Relaxed structures from a DFT study of the reaction OH* + MeSO3H → O3SMe* + H2O (surface group's replacement) on hydroxylated bixbyite Y2O3(111), with 3.1 bridging OH per nm²

They can include metastable forms and reference structures, such as a clean host or a free molecule. Learned potentials proposed many of the starting structures, and made any amorphous part.

A slab (CH16O81SY48), relaxed in r2SCAN+rVV10 with the first 49 atoms held:
147
Lattice="14.9658 0 0 -7.4829 12.9608 0 0 0 30" pbc="T T F"
H -1.825 3.313 6.002
H 5.525 9.718 6.001
H -3.696 12.884 6
H 0.259 6.599 6.153
H -1.896 9.438 6.152
H 1.63 9.884 6.155
O -1.912 3.443 6.949
O 5.454 9.578 6.948
O -3.539 12.894 6.947
O 0.044 6.606 7.089
O -1.782 9.615 7.089
O 1.737 9.692 7.09
O 3.625 6.319 7.573
O -3.821 6.657 7.573
O 0.195 12.936 7.573
O 10.947 0.073 7.771
O 9.253 3.142 7.771
O 2.074 3.438 7.77
O 5.58 3.372 7.772
O 7.615 6.438 7.772
O 9.425 9.44 7.77
Y -1.958 5.546 8.085
Y 3.656 8.487 8.086
Y -1.699 11.879 8.085
Y 3.739 2.058 8.239
Y 7.326 2.067 8.162
Y 11.31 2.204 8.24
Y 9.509 5.306 8.162
Y 5.612 5.577 8.162
Y 7.398 8.688 8.24
Y 1.765 5.472 8.426
Y -0.001 8.637 8.362
Y -3.624 8.691 8.426
Y 1.857 11.748 8.427
Y 0.221 2.395 8.503
Y -5.519 11.567 8.505
Y 5.295 11.95 8.504
O 1.839 0.818 8.775
O 13.334 1.179 8.775
O 7.274 10.954 8.776
O 5.481 0.798 9.087
O 11.531 4.343 9.086
O -0.264 4.528 9.118
O 5.435 7.81 9.087
O 3.69 10.464 9.118
O -3.429 10.92 9.118
O -1.657 7.545 9.301
O 1.773 7.75 9.302
O -0.12 10.617 9.302
O 7.562 2.328 10.305
O 5.717 5.252 10.319
O 9.175 5.422 10.322
O 11.026 1.913 10.462
O 3.641 2.454 10.476
O 7.799 8.577 10.497
O 2.041 5.162 10.649
O 1.985 12.141 10.631
O 0.228 2.151 10.731
O -4.044 8.604 10.661
O -5.734 11.688 10.728
O 5.5 12.081 10.725
Y 2.103 0.952 11.107
Y 13.093 1.338 11.098
Y 7.251 10.667 11.09
Y 5.618 1.357 11.186
Y 10.986 4.171 11.173
Y 5.866 7.42 11.206
Y -0.003 4.327 11.323
Y -3.741 10.794 11.318
Y 3.728 10.797 11.312
Y 7.493 4.34 11.391
Y 9.12 1.207 11.462
Y 3.977 4.453 11.492
Y 1.875 7.293 11.542
Y -2.117 7.682 11.549
Y 0.226 10.934 11.522
Y 9.355 7.294 11.569
O -0.241 6.495 11.94
O 1.967 9.517 11.905
O -1.748 9.895 11.902
O 4.027 0.03 12.003
O 12.928 3.459 12.003
O 5.484 9.47 11.981
O 7.177 0.056 12.175
O 11.328 6.157 12.159
O 3.95 6.711 12.192
O 5.786 3.241 12.399
O 9.276 3.346 12.354
O 7.426 6.355 12.453
O 13.183 0.849 13.335
O 1.647 1.118 13.344
O 7.638 11.012 13.313
O 0.291 4.112 13.516
O -4.062 10.67 13.515
O 3.751 11.134 13.513
O 9.533 0.796 13.561
O 3.446 4.299 13.594
O 9.612 7.853 13.735
O 0.192 10.65 13.844
O 1.638 7.467 13.855
O -1.912 7.807 13.956
Y 2.169 9.657 14.145
Y -1.952 10.042 14.126
Y -1.737 3.108 14.199
Y -0.194 6.226 14.175
Y 5.596 9.865 14.18
Y -3.867 12.919 14.202
Y 0 0.014 14.273
Y 3.668 6.442 14.428
Y 11.24 6.367 14.404
Y 0.078 12.9 14.414
Y 9.347 2.972 14.498
Y 9.112 9.801 14.524
Y 11.316 0.126 14.567
Y 1.96 3.093 14.572
Y 5.456 3.341 14.551
Y 7.679 6.576 14.691
O 9.406 5.131 14.796
O 7.331 2.16 14.915
O -2.002 5.119 14.878
O 5.714 5.506 14.947
O 4 8.585 14.87
O -1.956 12.156 14.878
O 7.253 8.719 14.958
O 3.815 1.975 15.093
O 11.362 2.287 15.087
O 5.751 11.9 15.542
O -0.031 2.019 15.56
O -5.71 12.004 15.556
O 1.848 5.229 15.687
O 2.019 11.974 15.694
O -3.637 9.634 16.101
H -0.271 2.039 16.49
H -3.701 8.718 16.498
H 5.855 11.672 16.47
H -5.64 12.217 16.49
H 1.77 5.353 16.637
O -4.037 7.161 16.642
H 1.955 11.836 16.643
H -3.551 10.257 16.83
O 8.52 6.942 16.966
H 10.093 4.636 17.305
S 9.819 6.928 17.635
C 10.095 5.275 18.188
H 11.056 5.24 18.695
O 9.935 7.833 18.748
H 9.287 5.012 18.868

A slab (CH14O80SY48), relaxed in r2SCAN+rVV10 with the first 49 atoms held:
144
Lattice="14.9658 0 0 -7.4829 12.9608 0 0 0 30" pbc="T T F"
H -1.825 3.313 6.002
H 5.525 9.718 6.001
H -3.696 12.884 6
H 0.259 6.599 6.153
H -1.896 9.438 6.152
H 1.63 9.884 6.155
O -1.912 3.443 6.949
O 5.454 9.577 6.948
O -3.539 12.894 6.947
O 0.044 6.606 7.089
O -1.782 9.615 7.089
O 1.737 9.692 7.09
O 3.625 6.319 7.573
O -3.821 6.657 7.573
O 0.195 12.936 7.573
O 10.947 0.073 7.771
O 9.253 3.141 7.771
O 2.074 3.438 7.77
O 5.58 3.372 7.772
O 7.615 6.438 7.772
O 9.425 9.44 7.77
Y -1.958 5.545 8.085
Y 3.656 8.487 8.086
Y -1.699 11.879 8.085
Y 3.739 2.058 8.239
Y 7.326 2.067 8.162
Y 11.31 2.204 8.24
Y 9.509 5.306 8.162
Y 5.612 5.577 8.162
Y 7.398 8.688 8.24
Y 1.765 5.472 8.427
Y -0.001 8.637 8.361
Y -3.624 8.691 8.426
Y 1.857 11.748 8.427
Y 0.221 2.395 8.503
Y -5.519 11.567 8.505
Y 5.295 11.95 8.504
O 1.839 0.818 8.775
O 13.335 1.179 8.775
O 7.274 10.954 8.776
O 5.481 0.798 9.087
O 11.531 4.343 9.086
O -0.263 4.528 9.118
O 5.435 7.81 9.087
O 3.69 10.464 9.118
O -3.429 10.92 9.118
O -1.657 7.545 9.301
O 1.773 7.75 9.302
O -0.12 10.617 9.302
O 7.564 2.328 10.304
O 5.708 5.25 10.314
O 9.172 5.421 10.315
O 11.027 1.923 10.465
O 3.641 2.444 10.48
O 7.789 8.578 10.493
O 2.043 5.16 10.644
O 1.996 12.152 10.631
O 0.229 2.149 10.73
O -4.044 8.608 10.661
O -5.734 11.674 10.74
O 5.5 12.082 10.726
Y 2.102 0.943 11.11
Y 13.093 1.343 11.1
Y 7.244 10.666 11.092
Y 5.614 1.342 11.191
Y 10.989 4.179 11.175
Y 5.845 7.423 11.192
Y 0.002 4.325 11.322
Y -3.733 10.782 11.345
Y 3.729 10.804 11.315
Y 7.487 4.325 11.365
Y 9.128 1.218 11.468
Y 3.973 4.445 11.488
Y 1.872 7.292 11.537
Y 9.358 7.299 11.542
Y 0.234 10.944 11.519
Y -2.114 7.692 11.556
O -0.237 6.493 11.924
O 1.975 9.516 11.901
O -1.731 9.907 11.895
O 4.018 0.009 12.012
O 12.931 3.466 11.996
O 5.478 9.464 11.991
O 7.197 0.069 12.164
O 11.311 6.164 12.168
O 3.944 6.706 12.191
O 5.786 3.234 12.393
O 9.274 3.382 12.375
O 7.408 6.349 12.417
O 13.174 0.862 13.334
O 1.638 1.121 13.336
O 7.589 11.002 13.322
O 0.287 4.124 13.518
O 3.756 11.133 13.524
O 9.546 0.831 13.561
O 3.441 4.292 13.588
O -4.021 10.609 13.599
O 9.557 7.85 13.706
O 0.233 10.676 13.839
O 1.631 7.465 13.853
O -1.911 7.802 13.89
Y 2.176 9.651 14.139
Y -1.741 3.121 14.195
Y -0.215 6.24 14.156
Y 5.586 9.862 14.195
Y -1.88 10.058 14.159
Y -3.869 12.905 14.224
Y -0.007 0.024 14.279
Y 3.65 6.43 14.426
Y 11.231 6.407 14.408
Y 0.103 12.932 14.409
Y 9.354 3.02 14.527
Y 5.45 3.329 14.545
Y 9.063 9.801 14.53
Y 11.316 0.145 14.569
Y 1.955 3.086 14.57
Y 7.641 6.566 14.569
O -1.923 12.213 14.8
O 7.348 2.192 14.919
O -2.027 5.137 14.855
O 9.36 5.201 14.881
O 5.705 5.5 14.937
O 3.996 8.573 14.879
O 7.228 8.671 15.033
O 3.811 1.974 15.093
O 11.363 2.306 15.087
O 5.743 11.901 15.547
O -5.749 12.054 15.51
O -0.049 2.039 15.552
O 1.876 5.219 15.696
O 2.026 12.029 15.71
H -5.551 11.966 16.445
H -0.274 2.04 16.486
O -2.425 9.495 16.465
H 5.858 11.696 16.479
H 1.789 5.346 16.644
O -3.733 7.433 16.575
O -4.851 9.584 16.679
H 1.95 11.886 16.657
S -3.623 8.833 16.981
C -3.473 8.831 18.736
H -2.577 8.271 18.996
H -4.358 8.353 19.149
H -3.394 9.862 19.071

A slab (CH14O80SY48), relaxed in r2SCAN+rVV10 with the first 49 atoms held:
144
Lattice="14.9658 0 0 -7.4829 12.9608 0 0 0 30" pbc="T T F"
H -1.825 3.313 6.002
H 5.525 9.718 6.001
H -3.696 12.884 6
H 0.259 6.599 6.153
H -1.896 9.438 6.152
H 1.63 9.884 6.155
O -1.912 3.443 6.949
O 5.454 9.577 6.948
O -3.539 12.894 6.947
O 0.044 6.606 7.089
O -1.782 9.615 7.089
O 1.737 9.692 7.09
O 3.625 6.319 7.573
O -3.821 6.657 7.573
O 0.195 12.936 7.573
O 10.947 0.073 7.771
O 9.253 3.141 7.771
O 2.074 3.438 7.77
O 5.58 3.372 7.772
O 7.615 6.438 7.772
O 9.425 9.44 7.77
Y -1.958 5.545 8.085
Y 3.656 8.487 8.086
Y -1.699 11.879 8.085
Y 3.739 2.058 8.239
Y 7.326 2.067 8.162
Y 11.31 2.204 8.24
Y 9.509 5.306 8.162
Y 5.612 5.577 8.162
Y 7.398 8.688 8.24
Y 1.765 5.472 8.427
Y -0.001 8.637 8.361
Y -3.624 8.691 8.426
Y 1.857 11.748 8.427
Y 0.221 2.395 8.503
Y -5.519 11.567 8.505
Y 5.295 11.95 8.504
O 1.839 0.818 8.775
O 13.335 1.179 8.775
O 7.274 10.954 8.776
O 5.481 0.798 9.087
O 11.531 4.343 9.086
O -0.263 4.528 9.118
O 5.435 7.81 9.087
O 3.69 10.464 9.118
O -3.429 10.92 9.118
O -1.657 7.545 9.301
O 1.773 7.75 9.302
O -0.12 10.617 9.302
O 7.564 2.328 10.304
O 5.708 5.25 10.314
O 9.172 5.421 10.315
O 11.026 1.923 10.464
O 3.641 2.444 10.479
O 7.789 8.578 10.493
O 2.043 5.16 10.644
O 1.996 12.152 10.631
O 0.229 2.149 10.729
O -4.044 8.608 10.661
O -5.733 11.674 10.74
O 5.5 12.082 10.726
Y 2.101 0.943 11.11
Y 13.093 1.343 11.1
Y 7.244 10.666 11.092
Y 5.614 1.341 11.191
Y 10.989 4.18 11.175
Y 5.845 7.423 11.192
Y 0.002 4.325 11.322
Y -3.733 10.782 11.345
Y 3.729 10.804 11.315
Y 7.487 4.325 11.365
Y 9.128 1.219 11.467
Y 3.973 4.444 11.488
Y 1.872 7.291 11.536
Y 9.358 7.299 11.542
Y 0.234 10.943 11.519
Y -2.114 7.692 11.556
O -0.237 6.493 11.924
O 1.975 9.515 11.901
O -1.73 9.907 11.895
O 4.018 0.009 12.012
O 12.931 3.466 11.996
O 5.477 9.463 11.992
O 7.197 0.069 12.164
O 11.311 6.165 12.168
O 3.944 6.707 12.191
O 5.787 3.234 12.392
O 9.274 3.382 12.374
O 7.407 6.349 12.417
O 13.174 0.862 13.334
O 1.638 1.121 13.335
O 7.589 11.002 13.322
O 0.287 4.124 13.519
O 3.755 11.134 13.524
O 9.547 0.831 13.56
O 3.441 4.292 13.586
O -4.021 10.609 13.599
O 9.556 7.85 13.706
O 0.234 10.676 13.839
O 1.631 7.464 13.852
O -1.91 7.803 13.891
Y 2.176 9.649 14.138
Y -1.742 3.122 14.195
Y -0.216 6.24 14.156
Y 5.586 9.863 14.195
Y -1.88 10.058 14.16
Y -3.87 12.905 14.224
Y -0.008 0.024 14.279
Y 3.651 6.43 14.425
Y 11.231 6.407 14.409
Y 0.103 12.932 14.409
Y 9.354 3.02 14.527
Y 5.451 3.329 14.544
Y 9.062 9.802 14.529
Y 11.315 0.145 14.57
Y 1.955 3.087 14.569
Y 7.641 6.567 14.569
O -1.922 12.214 14.799
O 7.348 2.193 14.919
O -2.028 5.137 14.855
O 9.36 5.202 14.88
O 5.705 5.5 14.937
O 3.997 8.572 14.879
O 7.228 8.672 15.034
O 3.811 1.974 15.092
O 11.363 2.307 15.087
O 5.742 11.902 15.547
O -5.749 12.055 15.509
O -0.05 2.039 15.552
O 1.877 5.219 15.696
O 2.024 12.034 15.712
H -5.549 11.963 16.444
H -0.275 2.04 16.486
O -2.424 9.493 16.465
H 5.859 11.696 16.479
H 1.792 5.345 16.645
O -3.735 7.434 16.576
O -4.851 9.588 16.677
H 1.948 11.894 16.659
S -3.624 8.834 16.98
C -3.476 8.834 18.735
H -2.587 8.266 18.998
H -4.367 8.366 19.149
H -3.388 9.865 19.069

A slab (CH14O80SY48), relaxed in r2SCAN+rVV10 with the first 49 atoms held:
144
Lattice="14.9658 0 0 -7.4829 12.9608 0 0 0 30" pbc="T T F"
H -1.825 3.313 6.002
H 5.525 9.718 6.001
H -3.696 12.884 6
H 0.259 6.599 6.153
H -1.896 9.438 6.152
H 1.63 9.884 6.155
O -1.912 3.443 6.949
O 5.454 9.578 6.948
O -3.539 12.894 6.947
O 0.044 6.606 7.089
O -1.782 9.615 7.089
O 1.737 9.692 7.09
O 3.625 6.319 7.573
O -3.821 6.657 7.573
O 0.195 12.936 7.573
O 10.947 0.073 7.771
O 9.253 3.142 7.771
O 2.074 3.438 7.77
O 5.58 3.372 7.772
O 7.615 6.438 7.772
O 9.425 9.44 7.77
Y -1.958 5.546 8.085
Y 3.656 8.487 8.086
Y -1.699 11.879 8.085
Y 3.739 2.058 8.239
Y 7.326 2.067 8.162
Y 11.31 2.204 8.24
Y 9.509 5.306 8.162
Y 5.612 5.577 8.162
Y 7.398 8.688 8.24
Y 1.765 5.472 8.426
Y -0.001 8.637 8.362
Y -3.624 8.691 8.426
Y 1.857 11.748 8.427
Y 0.221 2.395 8.503
Y -5.519 11.567 8.505
Y 5.295 11.95 8.504
O 1.839 0.818 8.775
O 13.334 1.179 8.775
O 7.274 10.954 8.776
O 5.481 0.798 9.087
O 11.531 4.343 9.086
O -0.264 4.528 9.118
O 5.435 7.81 9.087
O 3.69 10.464 9.118
O -3.429 10.92 9.118
O -1.657 7.545 9.301
O 1.773 7.75 9.302
O -0.12 10.617 9.302
O 7.564 2.328 10.303
O 5.708 5.25 10.314
O 9.172 5.421 10.315
O 11.026 1.923 10.465
O 3.641 2.444 10.479
O 7.789 8.578 10.493
O 2.044 5.16 10.644
O 1.996 12.152 10.631
O 0.229 2.149 10.729
O -4.044 8.608 10.662
O -5.734 11.674 10.74
O 5.5 12.082 10.726
Y 2.101 0.943 11.11
Y 13.093 1.343 11.1
Y 7.243 10.666 11.092
Y 5.614 1.341 11.191
Y 10.989 4.18 11.174
Y 5.845 7.423 11.192
Y 0.001 4.324 11.322
Y -3.734 10.782 11.345
Y 3.729 10.804 11.316
Y 7.487 4.325 11.365
Y 9.128 1.219 11.467
Y 3.973 4.444 11.488
Y 1.872 7.291 11.536
Y 9.358 7.299 11.543
Y 0.234 10.943 11.519
Y -2.114 7.691 11.556
O -0.237 6.493 11.924
O 1.975 9.516 11.901
O -1.731 9.907 11.895
O 4.018 0.009 12.012
O 12.931 3.466 11.996
O 5.477 9.463 11.991
O 7.197 0.069 12.163
O 11.311 6.165 12.168
O 3.945 6.706 12.191
O 5.786 3.234 12.392
O 9.274 3.382 12.374
O 7.408 6.349 12.417
O 13.173 0.863 13.334
O 1.638 1.121 13.335
O 7.589 11.002 13.322
O 0.287 4.123 13.518
O 3.755 11.134 13.524
O 9.547 0.831 13.56
O 3.441 4.292 13.587
O -4.021 10.609 13.6
O 9.557 7.85 13.706
O 0.234 10.676 13.839
O 1.631 7.465 13.852
O -1.91 7.803 13.891
Y 2.175 9.649 14.138
Y -1.742 3.121 14.196
Y -0.214 6.239 14.157
Y 5.586 9.863 14.195
Y -1.88 10.058 14.159
Y -3.87 12.905 14.223
Y -0.008 0.025 14.278
Y 3.651 6.43 14.425
Y 11.231 6.407 14.409
Y 0.103 12.932 14.409
Y 9.354 3.02 14.526
Y 5.451 3.329 14.544
Y 9.062 9.802 14.529
Y 11.315 0.145 14.571
Y 1.955 3.087 14.569
Y 7.641 6.566 14.569
O -1.922 12.215 14.798
O 7.348 2.193 14.92
O -2.027 5.137 14.856
O 9.36 5.201 14.881
O 5.705 5.5 14.937
O 3.997 8.572 14.879
O 7.227 8.672 15.032
O 3.811 1.974 15.092
O 11.363 2.306 15.088
O 5.742 11.901 15.547
O -5.749 12.055 15.51
O -0.05 2.039 15.551
O 1.873 5.22 15.694
O 2.023 12.032 15.71
H -5.552 11.967 16.445
H -0.276 2.039 16.485
O -2.431 9.503 16.466
H 5.863 11.694 16.478
H 1.787 5.345 16.643
O -3.734 7.439 16.573
O -4.858 9.586 16.681
H 1.947 11.894 16.657
S -3.628 8.838 16.981
C -3.48 8.836 18.736
H -2.583 8.281 18.997
H -4.364 8.352 19.147
H -3.408 9.867 19.073

A slab (CH14O80SY48), relaxed in r2SCAN+rVV10 with the first 49 atoms held:
144
Lattice="14.9658 0 0 -7.4829 12.9608 0 0 0 30" pbc="T T F"
H -1.825 3.313 6.002
H 5.525 9.718 6.001
H -3.696 12.884 6
H 0.259 6.599 6.153
H -1.896 9.438 6.152
H 1.63 9.884 6.155
O -1.912 3.443 6.949
O 5.454 9.577 6.948
O -3.539 12.894 6.947
O 0.044 6.606 7.089
O -1.782 9.615 7.089
O 1.737 9.692 7.09
O 3.625 6.319 7.573
O -3.821 6.657 7.573
O 0.195 12.936 7.573
O 10.947 0.073 7.771
O 9.253 3.141 7.771
O 2.074 3.438 7.77
O 5.58 3.372 7.772
O 7.615 6.438 7.772
O 9.425 9.44 7.77
Y -1.958 5.545 8.085
Y 3.656 8.487 8.086
Y -1.699 11.879 8.085
Y 3.739 2.058 8.239
Y 7.326 2.067 8.162
Y 11.31 2.204 8.24
Y 9.509 5.306 8.162
Y 5.612 5.577 8.162
Y 7.398 8.688 8.24
Y 1.765 5.472 8.427
Y -0.001 8.637 8.361
Y -3.624 8.691 8.426
Y 1.857 11.748 8.427
Y 0.221 2.395 8.503
Y -5.519 11.567 8.505
Y 5.295 11.95 8.504
O 1.839 0.818 8.775
O 13.335 1.179 8.775
O 7.274 10.954 8.776
O 5.481 0.798 9.087
O 11.531 4.343 9.086
O -0.263 4.528 9.118
O 5.435 7.81 9.087
O 3.69 10.464 9.118
O -3.429 10.92 9.118
O -1.657 7.545 9.301
O 1.773 7.75 9.302
O -0.12 10.617 9.302
O 7.558 2.327 10.305
O 5.714 5.251 10.318
O 9.178 5.423 10.321
O 11.028 1.92 10.464
O 3.64 2.444 10.483
O 7.798 8.578 10.501
O 2.046 5.161 10.646
O 1.987 12.154 10.624
O 0.231 2.148 10.731
O -4.041 8.605 10.664
O -5.732 11.678 10.735
O 5.495 12.088 10.72
Y 2.103 0.946 11.116
Y 13.093 1.343 11.1
Y 7.237 10.67 11.084
Y 5.614 1.349 11.191
Y 10.989 4.178 11.177
Y 5.864 7.421 11.205
Y 0.003 4.324 11.322
Y -3.749 10.784 11.332
Y 3.724 10.805 11.305
Y 7.493 4.335 11.384
Y 9.123 1.221 11.465
Y 3.978 4.449 11.493
Y 1.879 7.292 11.538
Y -2.111 7.677 11.545
Y 0.243 10.95 11.506
Y 9.356 7.291 11.57
O -0.235 6.493 11.933
O 1.969 9.517 11.892
O -1.733 9.905 11.885
O 4.025 0.006 12.022
O 12.933 3.467 11.998
O 5.465 9.473 11.963
O 7.183 0.065 12.173
O 11.334 6.167 12.168
O 3.953 6.709 12.194
O 5.786 3.237 12.397
O 9.277 3.356 12.357
O 7.422 6.345 12.444
O 13.176 0.864 13.334
O 1.65 1.12 13.346
O 7.581 11.043 13.294
O 0.298 4.114 13.513
O 3.734 11.147 13.504
O 9.535 0.814 13.561
O 3.448 4.299 13.596
O -4.02 10.608 13.586
O 9.591 7.85 13.729
O 1.64 7.469 13.847
O 0.222 10.673 13.819
O -1.885 7.826 13.943
Y 2.171 9.656 14.133
Y -1.883 10.048 14.076
Y -1.739 3.122 14.198
Y -0.186 6.226 14.17
Y 5.567 9.881 14.161
Y -3.861 12.899 14.235
Y -0.006 0.033 14.284
Y 3.671 6.444 14.428
Y 11.244 6.395 14.421
Y 0.091 12.922 14.414
Y 9.356 2.999 14.513
Y 5.457 3.339 14.549
Y 9.038 9.807 14.493
Y 11.314 0.141 14.564
Y 1.965 3.087 14.571
Y 7.673 6.568 14.66
O 9.412 5.157 14.78
O 7.339 2.175 14.918
O -1.999 5.138 14.869
O 3.985 8.592 14.877
O 7.191 8.686 14.883
O -1.931 12.147 14.871
O 5.712 5.502 14.957
O 3.823 1.968 15.09
O 11.367 2.297 15.083
O 5.738 11.907 15.542
O -5.73 12.029 15.509
O -0.042 2.046 15.558
O 1.851 5.234 15.685
O 2.015 11.999 15.7
H -0.274 2.058 16.491
H 5.84 11.683 16.471
H -5.586 11.957 16.456
H 1.766 5.357 16.634
O -3.867 7.387 16.603
H 1.95 11.867 16.649
O -5.263 9.359 16.729
O 8.684 7.14 16.931
S 9.864 7.955 17.163
C 10.105 8.02 18.909
H -3.978 8.621 19.112
H 10.241 7 19.262
H 9.219 8.465 19.355
